Relaxed surfaces of Li2SrHfO4 (I-42m)

Miller indices refer to the conventional cell with roughly a = 5.4 Å, c = 6.7 Å. A slab's termination, or an adsorbate's site, needn't be the most stable one. Unless it was free, the lattice is the bulk crystal's, which may come from another functional.

A (001) slab (3 Hf, 6 Li, 12 O and 3 Sr atoms), relaxed in r2SCAN:
24
Lattice="5.4223 0 0 0 5.4223 0 0 0 25.7215" pbc="T T F"
Li 0 2.711 7.608
O 1.334 1.76 8.348
O 4.088 3.663 8.348
Hf 2.711 2.711 9.37
Sr 0 0 9.486
O 3.776 1.523 10.516
O 1.646 3.899 10.516
Li 2.711 0 11.121
Li 0 2.711 11.059
O 1.108 1.145 11.724
O 4.314 4.277 11.724
Hf 0 0 12.861
Sr 2.711 2.711 12.861
O 4.314 1.145 13.998
O 1.108 4.277 13.998
Li 2.711 0 14.601
Li 0 2.711 14.663
O 1.646 1.523 15.206
O 3.776 3.899 15.206
Sr 0 0 16.236
Hf 2.711 2.711 16.351
O 4.088 1.76 17.373
O 1.334 3.663 17.373
Li 0 2.711 18.113

A (001) slab (3 Hf, 6 Li, 12 O and 3 Sr atoms), relaxed in r2SCAN with the first 12 atoms held:
24
Lattice="5.4223 0 0 0 5.4223 0 0 0 25.1314" pbc="T T F"
O 4.289 1.133 10.55
O 1.133 4.289 10.55
Li 2.711 0 11.141
Li 0 2.711 11.141
O 1.578 1.578 11.731
O 3.844 3.844 11.731
Sr 0 0 12.861
Hf 2.711 2.711 12.861
O 3.844 1.578 13.991
O 1.578 3.844 13.991
Li 2.711 0 14.581
Li 0 2.711 14.581
Li 2.711 0 7.676
Li 0 2.711 7.676
O 1.165 1.165 8.312
O 4.258 4.258 8.312
Hf 0 0 9.458
Sr 2.711 2.711 9.674
O 1.139 1.139 14.936
O 4.283 4.283 14.936
Hf 0 0 16.131
Sr 2.711 2.711 16.353
O 4.274 1.149 17.128
O 1.149 4.274 17.128

A (101) slab (6 Hf, 12 Li, 24 O and 6 Sr atoms), relaxed in r2SCAN:
48
Lattice="5.4223 0 0 0 8.7607 0 0 0 28.1767" pbc="T T F"
Sr 0.083 0.331 8.016
O 1.253 7.096 8.248
O 4.47 2.48 8.392
Li 0.037 5.777 8.83
Li 3.06 1.462 9.096
O 3.756 8.408 9.551
Hf 2.506 6.779 9.723
O 1.322 1.532 9.8
O 1.252 4.752 9.831
Hf 0.1 3.087 9.896
O 3.985 5.456 10.041
Li 2.802 4.034 10.769
Li 5.166 8.152 10.926
O 4.284 2.811 11.408
O 1.552 7.341 11.363
Sr 2.625 0.936 11.881
Sr 0.01 5.491 12.08
O 1.524 3.491 12.401
O 4.252 7.935 12.601
Li 5.379 2.353 12.988
Li 2.674 6.779 13.006
O 1.147 1.001 13.903
O 3.75 5.237 13.899
Hf 2.664 3.604 13.993
Hf 5.375 8.229 14.183
O 3.858 2.072 14.274
O 1.038 6.597 14.278
Li 2.667 0.72 15.189
Li 5.385 5.055 15.171
O 1.541 3.898 15.576
O 4.235 8.343 15.776
Sr 2.721 6.343 16.096
Sr 5.336 2.137 16.295
O 1.573 0.262 16.769
O 4.263 4.493 16.813
Li 2.455 3.682 17.25
Li 0.091 7.799 17.408
O 1.274 6.377 18.136
O 3.963 7.082 18.345
Hf 2.811 8.747 18.28
O 4.033 1.541 18.377
Hf 5.217 5.055 18.454
O 1.044 3.426 18.625
Li 0.349 1.611 19.081
Li 2.748 6.056 19.347
O 1.759 0.593 19.785
O 3.964 4.738 19.929
Sr 2.794 2.741 20.161
